Relaxed surfaces of Pd2SiZn (P21)

Miller indices refer to the conventional cell with roughly a = 6.8 Å, b = 4.8 Å, c = 6.8 Å, beta = 90.3°. A slab's termination, or an adsorbate's site, needn't be the most stable one. Unless it was free, the lattice is the bulk crystal's, which may come from another functional.

A (010) slab (16 Pd, 8 Si and 8 Zn atoms), relaxed in RPBE with the first 16 atoms held:
32
Lattice="6.901 0 0 -0.0028 6.971 0 0 0 22.9024" pbc="T T F"
Pd 0.056 0.733 9.607
Pd 3.631 4.43 9.831
Si 6.018 5.334 9.816
Zn 2.553 2.012 9.863
Si 1.99 6.063 10.681
Pd 4.305 0.084 10.784
Zn 5.371 2.565 10.773
Pd 0.847 3.708 10.829
Pd 6.842 6.238 12.074
Si 0.88 1.637 12.283
Pd 3.267 2.541 12.297
Zn 4.346 4.958 12.33
Si 4.908 0.908 13.148
Zn 1.527 4.406 13.24
Pd 6.051 3.263 13.296
Pd 2.593 6.887 13.251
Zn 4.27 4.986 7.327
Pd 3.269 2.501 7.387
Pd 6.558 6.188 7.421
Si 0.981 1.651 7.557
Zn 1.506 4.374 8.068
Si 4.854 0.869 8.22
Pd 6.04 3.204 8.273
Pd 2.562 6.831 8.341
Pd 0.131 0.731 14.59
Si 5.913 5.443 14.624
Pd 3.628 4.427 14.839
Zn 2.457 2.1 15.077
Pd 4.304 0.134 15.473
Si 1.965 6.151 15.493
Zn 5.289 2.516 15.723
Pd 0.706 4.071 15.686

A (010) slab (16 Pd, 8 Si and 8 Zn atoms), relaxed in RPBE with the first 16 atoms held:
32
Lattice="6.901 0 0 -0.0028 6.971 0 0 0 22.9024" pbc="T T F"
Pd 3.269 2.501 6.137
Zn 4.27 4.986 6.077
Pd 6.558 6.188 6.171
Si 0.981 1.651 6.307
Zn 1.506 4.374 6.818
Si 4.854 0.869 6.97
Pd 6.04 3.204 7.023
Pd 2.562 6.831 7.091
Pd 0.056 0.733 8.357
Zn 2.553 2.012 8.613
Pd 3.631 4.43 8.581
Si 6.018 5.334 8.566
Si 1.99 6.063 9.431
Pd 4.305 0.084 9.534
Zn 5.371 2.565 9.523
Pd 0.847 3.708 9.579
Pd 6.776 6.198 10.862
Si 0.85 1.642 11.017
Pd 3.262 2.529 11.062
Zn 4.318 4.918 11.093
Si 4.941 0.885 11.837
Pd 2.519 6.908 11.838
Zn 1.588 4.381 11.96
Pd 6.059 3.217 12.051
Pd 0.137 0.72 13.344
Si 5.912 5.431 13.343
Pd 3.641 4.404 13.601
Zn 2.439 2.092 13.81
Pd 4.272 0.135 14.112
Si 1.963 6.144 14.148
Pd 0.707 4.07 14.403
Zn 5.293 2.49 14.476

A (010) slab (16 Pd, 8 Si and 8 Zn atoms), relaxed in RPBE with the first 16 atoms held:
32
Lattice="6.901 0 0 -0.0028 6.971 0 0 0 22.9024" pbc="T T F"
Zn 5.289 2.516 5.93
Pd 0.706 4.071 5.967
Pd 4.304 0.134 6.18
Si 1.965 6.151 6.16
Zn 2.457 2.1 6.575
Pd 3.628 4.427 6.814
Si 5.913 5.443 7.028
Pd 0.131 0.731 7.063
Pd 6.051 3.263 8.357
Zn 1.527 4.406 8.412
Pd 2.593 6.887 8.401
Si 4.908 0.908 8.504
Zn 4.346 4.958 9.323
Si 0.88 1.637 9.369
Pd 3.267 2.541 9.355
Pd 6.842 6.238 9.579
Pd 4.368 0.121 10.874
Zn 5.339 2.706 10.901
Pd 0.882 3.78 10.884
Si 2.031 6.089 10.949
Pd 0.198 0.964 11.764
Zn 2.659 2.062 11.762
Pd 3.631 4.5 11.896
Si 6.046 5.397 11.866
Si 4.901 1.013 13.321
Pd 2.606 6.908 13.284
Pd 6.068 3.3 13.384
Zn 1.529 4.488 13.653
Si 1.03 1.752 13.967
Pd 6.648 6.423 14.063
Pd 3.311 2.607 14.242
Zn 4.367 5.127 14.339

A (010) slab with H added as an adsorbate (1 H, 16 Pd, 8 Si and 8 Zn atoms), relaxed in RPBE with the first 16 atoms held:
33
Lattice="6.901 0 0 -0.0028 6.971 0 0 0 22.9024" pbc="T T F"
Pd 3.269 2.501 6.137
Zn 4.27 4.986 6.077
Pd 6.558 6.188 6.171
Si 0.981 1.651 6.307
Zn 1.506 4.374 6.818
Si 4.854 0.869 6.97
Pd 6.04 3.204 7.023
Pd 2.562 6.831 7.091
Pd 0.056 0.733 8.357
Zn 2.553 2.012 8.613
Pd 3.631 4.43 8.581
Si 6.018 5.334 8.566
Si 1.99 6.063 9.431
Pd 4.305 0.084 9.534
Zn 5.371 2.565 9.523
Pd 0.847 3.708 9.579
Pd 6.784 6.191 10.845
Si 0.84 1.619 10.996
Pd 3.253 2.539 11.084
Zn 4.328 4.913 11.066
Si 4.951 0.885 11.839
Pd 2.553 6.912 11.859
Zn 1.556 4.406 11.951
Pd 6.038 3.197 12.075
Pd 0.151 0.691 13.321
Si 5.828 5.465 13.302
Pd 3.589 4.508 13.563
Zn 2.341 2.18 13.706
Pd 4.241 0.216 14.221
Si 1.982 6.24 14.225
Pd 0.662 4.193 14.396
Zn 5.39 2.554 14.493
H 4.313 1.506 15.411

A (010) slab with H added as an adsorbate (1 H, 16 Pd, 8 Si and 8 Zn atoms), relaxed in RPBE with the first 16 atoms held:
33
Lattice="6.901 0 0 -0.0028 6.971 0 0 0 22.9024" pbc="T T F"
Zn 5.289 2.516 5.93
Pd 0.706 4.071 5.967
Pd 4.304 0.134 6.18
Si 1.965 6.151 6.16
Zn 2.457 2.1 6.575
Pd 3.628 4.427 6.814
Si 5.913 5.443 7.028
Pd 0.131 0.731 7.063
Pd 6.051 3.263 8.357
Zn 1.527 4.406 8.412
Pd 2.593 6.887 8.401
Si 4.908 0.908 8.504
Zn 4.346 4.958 9.323
Si 0.88 1.637 9.369
Pd 3.267 2.541 9.355
Pd 6.842 6.238 9.579
Pd 4.371 0.126 10.88
Zn 5.362 2.703 10.878
Pd 0.911 3.78 10.892
Si 2.041 6.075 10.951
Pd 0.193 0.913 11.801
Zn 2.653 2.083 11.761
Pd 3.683 4.521 11.948
Si 6.078 5.399 11.86
Si 4.881 1.063 13.272
Pd 6.092 3.281 13.344
Pd 2.592 6.944 13.271
Zn 1.538 4.545 13.672
Si 1.036 1.763 14.005
Pd 3.311 2.641 14.232
Pd 6.619 6.525 14.176
Zn 4.364 5.124 14.408
H 5.614 5.851 15.422

A (010) slab with H added as an adsorbate (1 H, 16 Pd, 8 Si and 8 Zn atoms), relaxed in RPBE with the first 16 atoms held:
33
Lattice="6.901 0 0 -0.0028 6.971 0 0 0 22.9024" pbc="T T F"
Zn 5.289 2.516 5.93
Pd 0.706 4.071 5.967
Pd 4.304 0.134 6.18
Si 1.965 6.151 6.16
Zn 2.457 2.1 6.575
Pd 3.628 4.427 6.814
Si 5.913 5.443 7.028
Pd 0.131 0.731 7.063
Pd 6.051 3.263 8.357
Zn 1.527 4.406 8.412
Pd 2.593 6.887 8.401
Si 4.908 0.908 8.504
Zn 4.346 4.958 9.323
Si 0.88 1.637 9.369
Pd 3.267 2.541 9.355
Pd 6.842 6.238 9.579
Pd 4.37 0.096 10.866
Zn 5.361 2.649 10.877
Pd 0.894 3.752 10.863
Si 2.031 6.055 10.942
Zn 2.649 2.03 11.775
Si 6.042 5.339 11.824
Pd 0.192 0.925 11.856
Pd 3.644 4.457 11.869
Pd 2.603 6.85 13.244
Si 4.917 0.94 13.288
Pd 6.066 3.243 13.339
Zn 1.546 4.339 13.652
Pd 6.579 6.208 14.017
Si 1.007 1.639 14.164
Pd 3.333 2.504 14.246
Zn 4.309 5.007 14.359
H 0.459 1.116 15.495

A (010) slab with H added as an adsorbate (1 H, 16 Pd, 8 Si and 8 Zn atoms), relaxed in RPBE with the first 16 atoms held:
33
Lattice="6.901 0 0 -0.0028 6.971 0 0 0 22.9024" pbc="T T F"
Pd 3.269 2.501 6.137
Zn 4.27 4.986 6.077
Pd 6.558 6.188 6.171
Si 0.981 1.651 6.307
Zn 1.506 4.374 6.818
Si 4.854 0.869 6.97
Pd 6.04 3.204 7.023
Pd 2.562 6.831 7.091
Pd 0.056 0.733 8.357
Zn 2.553 2.012 8.613
Pd 3.631 4.43 8.581
Si 6.018 5.334 8.566
Si 1.99 6.063 9.431
Pd 4.305 0.084 9.534
Zn 5.371 2.565 9.523
Pd 0.847 3.708 9.579
Pd 6.792 6.195 10.854
Si 0.889 1.627 11.007
Pd 3.272 2.539 11.043
Zn 4.333 4.93 11.091
Si 4.966 0.899 11.83
Pd 2.56 6.913 11.906
Pd 6.068 3.216 12.014
Zn 1.602 4.395 11.955
Pd 0.202 0.736 13.308
Si 5.999 5.43 13.356
Pd 3.664 4.449 13.583
Zn 2.537 2.092 13.77
Pd 4.392 0.16 14.099
Si 2 6.153 14.333
Pd 0.754 4.002 14.362
Zn 5.341 2.528 14.46
H 2.15 6.546 15.799

A (010) slab with CO added as an adsorbate (1 C, 1 O, 16 Pd, 8 Si and 8 Zn atoms), relaxed in RPBE with the first 16 atoms held:
34
Lattice="6.901 0 0 -0.0028 6.971 0 0 0 22.9024" pbc="T T F"
Zn 5.289 2.516 5.93
Pd 0.706 4.071 5.967
Pd 4.304 0.134 6.18
Si 1.965 6.151 6.16
Zn 2.457 2.1 6.575
Pd 3.628 4.427 6.814
Si 5.913 5.443 7.028
Pd 0.131 0.731 7.063
Pd 6.051 3.263 8.357
Zn 1.527 4.406 8.412
Pd 2.593 6.887 8.401
Si 4.908 0.908 8.504
Zn 4.346 4.958 9.323
Si 0.88 1.637 9.369
Pd 3.267 2.541 9.355
Pd 6.842 6.238 9.579
Pd 4.359 0.119 10.856
Zn 5.362 2.682 10.887
Pd 0.89 3.756 10.877
Si 2.028 6.07 10.946
Zn 2.643 2.06 11.751
Pd 0.148 0.88 11.869
Pd 3.649 4.494 11.876
Si 6.085 5.427 11.911
Si 4.896 1.039 13.307
Pd 2.627 6.929 13.255
Pd 6.084 3.316 13.355
Zn 1.536 4.517 13.625
Si 1.056 1.792 13.981
Pd 3.325 2.64 14.229
Zn 4.377 5.14 14.29
Pd 6.702 6.485 14.31
C 6.74 6.481 16.271
O 6.739 6.443 17.423

A (010) slab with CO added as an adsorbate (1 C, 1 O, 16 Pd, 8 Si and 8 Zn atoms), relaxed in RPBE with the first 16 atoms held:
34
Lattice="6.901 0 0 -0.0028 6.971 0 0 0 22.9024" pbc="T T F"
Pd 3.269 2.501 6.137
Zn 4.27 4.986 6.077
Pd 6.558 6.188 6.171
Si 0.981 1.651 6.307
Zn 1.506 4.374 6.818
Si 4.854 0.869 6.97
Pd 6.04 3.204 7.023
Pd 2.562 6.831 7.091
Pd 0.056 0.733 8.357
Zn 2.553 2.012 8.613
Pd 3.631 4.43 8.581
Si 6.018 5.334 8.566
Si 1.99 6.063 9.431
Pd 4.305 0.084 9.534
Zn 5.371 2.565 9.523
Pd 0.847 3.708 9.579
Pd 6.776 6.191 10.838
Si 0.839 1.646 11.008
Pd 3.249 2.529 11.067
Zn 4.311 4.911 11.085
Si 4.927 0.884 11.832
Pd 2.507 6.891 11.812
Zn 1.515 4.341 12.04
Pd 6.041 3.221 12.085
Pd 0.13 0.704 13.301
Si 5.929 5.412 13.345
Pd 3.627 4.38 13.575
Zn 2.441 2.065 13.844
Pd 4.26 0.101 14.091
Si 1.938 6.109 14.1
Zn 5.278 2.451 14.485
Pd 0.653 3.996 14.618
C 0.517 3.746 16.582
O 0.493 3.729 17.734

A (10-1) slab (16 Pd, 8 Si and 8 Zn atoms), relaxed in RPBE with the first 16 atoms held:
32
Lattice="4.9336 0 0 0 9.8072 0 0 0 22.7209" pbc="T T F"
Pd 0.791 4.104 9.607
Si 3.244 8.024 9.615
Zn 3.29 3.226 9.742
Pd 0.567 9.247 9.666
Zn 0.823 6.581 10.54
Pd 3.034 0.56 10.617
Si 0.777 1.783 10.667
Pd 3.258 5.703 10.676
Pd 4.212 8.041 12.045
Pd 4.256 3.232 12.147
Zn 1.734 4.206 12.154
Si 1.642 9.051 12.197
Zn 4.201 0.747 13.033
Pd 1.789 1.721 13.04
Si 4.108 5.71 12.991
Pd 1.745 6.72 13.142
Pd 4.219 3.096 7.272
Zn 1.766 9.048 7.251
Pd 4.19 8.248 7.366
Si 1.907 4.108 7.457
Zn 4.271 5.66 7.932
Si 4.096 0.823 8.083
Pd 1.822 6.538 8.12
Pd 1.71 1.729 8.192
Si 3.199 3.282 14.53
Pd 0.691 4.283 14.577
Pd 0.833 9.045 14.578
Zn 3.313 8.297 14.886
Pd 3.173 5.628 15.309
Si 0.562 6.648 15.284
Zn 0.621 1.756 15.447
Pd 3.133 1.056 15.488

A (10-1) slab (16 Pd, 8 Si and 8 Zn atoms), relaxed in RPBE with the first 16 atoms held:
32
Lattice="4.9336 0 0 0 9.8072 0 0 0 22.7209" pbc="T T F"
Pd 4.219 3.096 6.022
Zn 1.766 9.048 6.001
Pd 4.19 8.248 6.116
Si 1.907 4.108 6.207
Zn 4.271 5.66 6.682
Si 4.096 0.823 6.833
Pd 1.71 1.729 6.942
Pd 1.822 6.538 6.87
Pd 0.791 4.104 8.357
Si 3.244 8.024 8.365
Pd 0.567 9.247 8.416
Zn 3.29 3.226 8.492
Zn 0.823 6.581 9.29
Pd 3.034 0.56 9.367
Si 0.777 1.783 9.417
Pd 3.258 5.703 9.426
Pd 4.204 8.043 10.817
Pd 4.213 3.211 10.921
Zn 1.722 4.193 10.865
Si 1.613 9.08 10.948
Si 4.203 5.665 11.677
Zn 4.137 0.704 11.835
Pd 1.709 1.702 11.754
Pd 1.755 6.768 11.801
Si 3.175 3.279 13.269
Pd 0.719 4.275 13.306
Pd 0.836 9.042 13.337
Zn 3.313 8.305 13.631
Pd 3.192 5.643 13.973
Si 0.586 6.646 13.965
Pd 3.05 1.07 14.244
Zn 0.548 1.76 14.19

A (10-1) slab with H added as an adsorbate (1 H, 32 Pd, 16 Si and 16 Zn atoms), relaxed in RPBE with the first 32 atoms held:
65
Lattice="-9.8673 0 0 -4.9336 -9.8072 0 0 0 22.7209" pbc="T T F"
Pd -10.582 -6.711 6.022
Pd -5.648 -6.711 6.022
Zn -8.101 -0.759 6.001
Zn -3.168 -0.759 6.001
Pd -10.611 -1.56 6.116
Pd -5.678 -1.56 6.116
Si -7.96 -5.699 6.207
Si -3.026 -5.699 6.207
Zn -10.529 -4.147 6.682
Zn -5.596 -4.147 6.682
Si -10.705 -8.984 6.833
Si -5.771 -8.984 6.833
Pd -13.091 -8.078 6.942
Pd -8.157 -8.078 6.942
Pd -8.046 -3.269 6.87
Pd -3.112 -3.269 6.87
Pd -9.076 -5.703 8.357
Pd -4.143 -5.703 8.357
Si -6.624 -1.783 8.365
Si -1.69 -1.783 8.365
Pd -9.3 -0.56 8.416
Pd -4.366 -0.56 8.416
Zn -11.511 -6.581 8.492
Zn -6.577 -6.581 8.492
Zn -9.044 -3.226 9.29
Zn -4.11 -3.226 9.29
Pd -11.767 -9.247 9.367
Pd -6.833 -9.247 9.367
Si -9.091 -8.024 9.417
Si -4.157 -8.024 9.417
Pd -11.543 -4.104 9.426
Pd -6.61 -4.104 9.426
Pd -10.597 -1.768 10.817
Pd -5.674 -1.76 10.793
Pd -10.579 -6.593 10.917
Pd -5.641 -6.602 10.91
Zn -8.127 -5.626 10.857
Zn -3.207 -5.596 10.867
Si -8.244 -0.733 10.96
Si -3.322 -0.75 10.954
Pd -13.078 -8.099 11.749
Si -10.594 -4.145 11.679
Si -5.656 -4.116 11.679
Zn -10.656 -9.11 11.831
Zn -5.711 -9.106 11.833
Pd -8.146 -8.113 11.753
Pd -8.097 -3.048 11.788
Pd -3.2 -3.041 11.876
Si -11.61 -6.539 13.273
Si -6.645 -6.532 13.278
Pd -9.1 -5.57 13.291
Pd -4.228 -5.472 13.277
Pd -8.999 -0.784 13.344
Pd -4.097 -0.75 13.323
Zn -1.619 -1.523 13.624
Zn -6.498 -1.545 13.76
Pd -11.52 -4.201 13.957
Pd -6.666 -4.172 13.984
Si -9.22 -3.188 13.962
Pd -11.736 -8.753 14.235
Pd -6.785 -8.747 14.233
Zn -9.3 -8.067 14.192
Zn -4.363 -8.016 14.169
Si -4.289 -3.141 14.237
H -3.811 -3.19 15.678

A (10-1) slab with H added as an adsorbate (1 H, 32 Pd, 16 Si and 16 Zn atoms), relaxed in RPBE with the first 32 atoms held:
65
Lattice="-9.8673 0 0 -4.9336 -9.8072 0 0 0 22.7209" pbc="T T F"
Pd -11.667 -8.751 5.983
Pd -6.734 -8.751 5.983
Zn -9.246 -8.051 6.024
Zn -4.312 -8.051 6.024
Pd -11.628 -4.179 6.162
Pd -6.695 -4.179 6.162
Si -9.306 -3.159 6.187
Si -4.372 -3.159 6.187
Zn -6.554 -1.51 6.584
Zn -1.62 -1.51 6.584
Si -11.602 -6.526 6.941
Si -6.669 -6.526 6.941
Pd -9.176 -5.524 6.894
Pd -4.243 -5.524 6.894
Pd -9.034 -0.762 6.893
Pd -4.1 -0.762 6.893
Pd -8.123 -3.088 8.329
Pd -3.189 -3.088 8.329
Zn -10.6 -9.06 8.438
Zn -5.667 -9.06 8.438
Pd -13.012 -8.086 8.431
Pd -8.078 -8.086 8.431
Si -10.692 -4.098 8.48
Si -5.759 -4.098 8.48
Pd -10.545 -6.575 9.323
Pd -5.611 -6.575 9.323
Zn -8.134 -5.601 9.317
Zn -3.2 -5.601 9.317
Si -8.226 -0.756 9.274
Si -3.292 -0.756 9.274
Pd -10.589 -1.767 9.426
Pd -5.656 -1.767 9.426
Si -9.118 -8.008 10.81
Si -4.196 -8.039 10.808
Pd -11.55 -4.096 10.832
Pd -6.587 -4.106 10.821
Pd -11.675 -9.182 10.855
Pd -6.703 -9.197 10.877
Zn -9.049 -3.256 10.913
Zn -4.109 -3.215 10.976
Zn -11.595 -6.596 11.677
Zn -6.65 -6.61 11.669
Pd -9.142 -0.62 11.654
Pd -4.231 -0.546 11.653
Pd -9.12 -5.686 11.838
Pd -4.189 -5.683 11.814
Si -6.652 -1.751 11.78
Si -1.741 -1.765 11.779
Pd -13.149 -8.127 13.217
Si -10.7 -8.98 13.29
Si -5.766 -8.993 13.304
Pd -8.214 -8.05 13.263
Pd -8.038 -3.243 13.307
Pd -3.107 -3.266 13.435
Zn -10.519 -4.152 13.535
Zn -5.624 -4.169 13.56
Si -3.141 -5.769 14.001
Si -7.89 -5.655 13.955
Pd -10.506 -1.555 13.957
Pd -5.513 -1.532 14.005
Pd -5.645 -6.738 14.141
Zn -7.979 -0.766 14.146
Zn -3.035 -0.69 14.144
Pd -10.721 -6.719 14.151
H -4.514 -2.951 14.583

A (10-1) slab with H added as an adsorbate (1 H, 32 Pd, 16 Si and 16 Zn atoms), relaxed in RPBE with the first 32 atoms held:
65
Lattice="-9.8673 0 0 -4.9336 -9.8072 0 0 0 22.7209" pbc="T T F"
Pd -10.582 -6.711 6.022
Pd -5.648 -6.711 6.022
Zn -8.101 -0.759 6.001
Zn -3.168 -0.759 6.001
Pd -10.611 -1.56 6.116
Pd -5.678 -1.56 6.116
Si -7.96 -5.699 6.207
Si -3.026 -5.699 6.207
Zn -10.529 -4.147 6.682
Zn -5.596 -4.147 6.682
Si -10.705 -8.984 6.833
Si -5.771 -8.984 6.833
Pd -13.091 -8.078 6.942
Pd -8.157 -8.078 6.942
Pd -8.046 -3.269 6.87
Pd -3.112 -3.269 6.87
Pd -9.076 -5.703 8.357
Pd -4.143 -5.703 8.357
Si -6.624 -1.783 8.365
Si -1.69 -1.783 8.365
Pd -9.3 -0.56 8.416
Pd -4.366 -0.56 8.416
Zn -11.511 -6.581 8.492
Zn -6.577 -6.581 8.492
Zn -9.044 -3.226 9.29
Zn -4.11 -3.226 9.29
Pd -11.767 -9.247 9.367
Pd -6.833 -9.247 9.367
Si -9.091 -8.024 9.417
Si -4.157 -8.024 9.417
Pd -11.543 -4.104 9.426
Pd -6.61 -4.104 9.426
Pd -10.611 -1.767 10.834
Pd -5.646 -1.754 10.82
Pd -10.588 -6.609 10.914
Pd -5.643 -6.593 10.903
Zn -8.141 -5.611 10.861
Zn -3.205 -5.61 10.863
Si -8.254 -0.737 10.934
Si -3.325 -0.719 10.972
Pd -13.092 -8.106 11.741
Pd -8.155 -8.091 11.745
Si -10.598 -4.155 11.669
Si -5.648 -4.144 11.673
Zn -5.736 -9.096 11.831
Pd -8.1 -3.046 11.796
Pd -3.189 -3.029 11.82
Zn -10.652 -9.118 11.856
Si -11.614 -6.572 13.265
Si -6.656 -6.573 13.275
Pd -4.213 -5.588 13.295
Pd -9.147 -5.542 13.291
Pd -9.046 -0.78 13.305
Pd -4.125 -0.78 13.45
Zn -6.576 -1.534 13.627
Zn -1.608 -1.563 13.692
Si -9.321 -3.164 13.943
Pd -11.622 -4.22 13.952
Pd -6.662 -4.206 13.953
Si -4.346 -3.23 13.979
Pd -11.803 -8.771 14.239
Zn -4.45 -8.089 14.159
Zn -9.387 -8.019 14.169
Pd -6.895 -8.79 14.257
H -2.823 -0.51 14.737

A (10-1) slab with CO added as an adsorbate (1 C, 1 O, 32 Pd, 16 Si and 16 Zn atoms), relaxed in RPBE with the first 32 atoms held:
66
Lattice="-9.8673 0 0 -4.9336 -9.8072 0 0 0 22.7209" pbc="T T F"
Pd -11.667 -8.751 5.983
Pd -6.734 -8.751 5.983
Zn -9.246 -8.051 6.024
Zn -4.312 -8.051 6.024
Pd -11.628 -4.179 6.162
Pd -6.695 -4.179 6.162
Si -9.306 -3.159 6.187
Si -4.372 -3.159 6.187
Zn -6.554 -1.51 6.584
Zn -1.62 -1.51 6.584
Si -11.602 -6.526 6.941
Si -6.669 -6.526 6.941
Pd -9.176 -5.524 6.894
Pd -4.243 -5.524 6.894
Pd -9.034 -0.762 6.893
Pd -4.1 -0.762 6.893
Pd -8.123 -3.088 8.329
Pd -3.189 -3.088 8.329
Zn -10.6 -9.06 8.438
Zn -5.667 -9.06 8.438
Pd -13.012 -8.086 8.431
Pd -8.078 -8.086 8.431
Si -10.692 -4.098 8.48
Si -5.759 -4.098 8.48
Pd -10.545 -6.575 9.323
Pd -5.611 -6.575 9.323
Zn -8.134 -5.601 9.317
Zn -3.2 -5.601 9.317
Si -8.226 -0.756 9.274
Si -3.292 -0.756 9.274
Pd -10.589 -1.767 9.426
Pd -5.656 -1.767 9.426
Si -9.135 -8.043 10.83
Si -4.163 -8.015 10.804
Pd -11.511 -4.113 10.805
Pd -6.579 -4.124 10.809
Pd -11.678 -9.217 10.873
Pd -6.792 -9.216 10.878
Zn -9.011 -3.208 10.932
Zn -4.091 -3.221 10.937
Zn -11.564 -6.606 11.68
Zn -6.628 -6.619 11.678
Pd -9.215 -0.55 11.662
Pd -9.1 -5.679 11.816
Pd -4.168 -5.681 11.809
Si -1.704 -1.772 11.784
Pd -4.288 -0.607 11.768
Si -6.526 -1.804 11.867
Pd -13.125 -8.071 13.238
Si -5.757 -8.969 13.338
Si -10.682 -8.946 13.319
Pd -8.192 -8.058 13.266
Pd -3.049 -3.267 13.325
Pd -7.994 -3.249 13.318
Zn -5.546 -4.112 13.531
Zn -10.474 -4.134 13.55
Si -7.932 -5.665 13.955
Si -3.058 -5.688 13.976
Pd -10.512 -1.543 13.987
Zn -8.008 -0.738 14.079
Pd -10.635 -6.687 14.16
Pd -5.658 -6.69 14.152
Pd -5.54 -1.526 14.247
Zn -3.059 -0.731 14.184
C -5.34 -1.638 16.198
O -5.32 -1.74 17.347

A (10-1) slab with CO added as an adsorbate (1 C, 1 O, 32 Pd, 16 Si and 16 Zn atoms), relaxed in RPBE with the first 32 atoms held:
66
Lattice="-9.8673 0 0 -4.9336 -9.8072 0 0 0 22.7209" pbc="T T F"
Pd -10.582 -6.711 6.022
Pd -5.648 -6.711 6.022
Zn -8.101 -0.759 6.001
Zn -3.168 -0.759 6.001
Pd -10.611 -1.56 6.116
Pd -5.678 -1.56 6.116
Si -7.96 -5.699 6.207
Si -3.026 -5.699 6.207
Zn -10.529 -4.147 6.682
Zn -5.596 -4.147 6.682
Si -10.705 -8.984 6.833
Si -5.771 -8.984 6.833
Pd -13.091 -8.078 6.942
Pd -8.157 -8.078 6.942
Pd -8.046 -3.269 6.87
Pd -3.112 -3.269 6.87
Pd -9.076 -5.703 8.357
Pd -4.143 -5.703 8.357
Si -6.624 -1.783 8.365
Si -1.69 -1.783 8.365
Pd -9.3 -0.56 8.416
Pd -4.366 -0.56 8.416
Zn -11.511 -6.581 8.492
Zn -6.577 -6.581 8.492
Zn -9.044 -3.226 9.29
Zn -4.11 -3.226 9.29
Pd -11.767 -9.247 9.367
Pd -6.833 -9.247 9.367
Si -9.091 -8.024 9.417
Si -4.157 -8.024 9.417
Pd -11.543 -4.104 9.426
Pd -6.61 -4.104 9.426
Pd -10.598 -1.765 10.81
Pd -5.664 -1.765 10.814
Pd -10.583 -6.606 10.916
Pd -5.644 -6.599 10.904
Zn -8.142 -5.627 10.862
Zn -3.204 -5.617 10.858
Si -8.261 -0.729 10.941
Si -3.315 -0.722 10.958
Pd -13.1 -8.107 11.74
Si -10.605 -4.144 11.675
Si -5.665 -4.148 11.672
Zn -10.664 -9.098 11.833
Pd -8.139 -8.094 11.822
Pd -8.113 -3.045 11.797
Pd -3.174 -3.044 11.799
Zn -5.779 -9.114 11.904
Si -11.624 -6.528 13.273
Si -6.684 -6.532 13.253
Pd -9.164 -5.531 13.299
Pd -4.212 -5.541 13.29
Pd -9.037 -0.781 13.318
Pd -4.114 -0.773 13.319
Zn -6.566 -1.512 13.65
Zn -1.632 -1.485 13.664
Pd -11.616 -4.159 13.977
Pd -6.673 -4.178 13.959
Si -9.297 -3.159 13.959
Si -4.347 -3.166 13.962
Zn -4.456 -8.065 14.121
Pd -11.81 -8.744 14.226
Zn -9.382 -8.052 14.202
Pd -6.905 -8.737 14.457
C -7.016 -8.815 16.409
O -7.011 -8.833 17.563
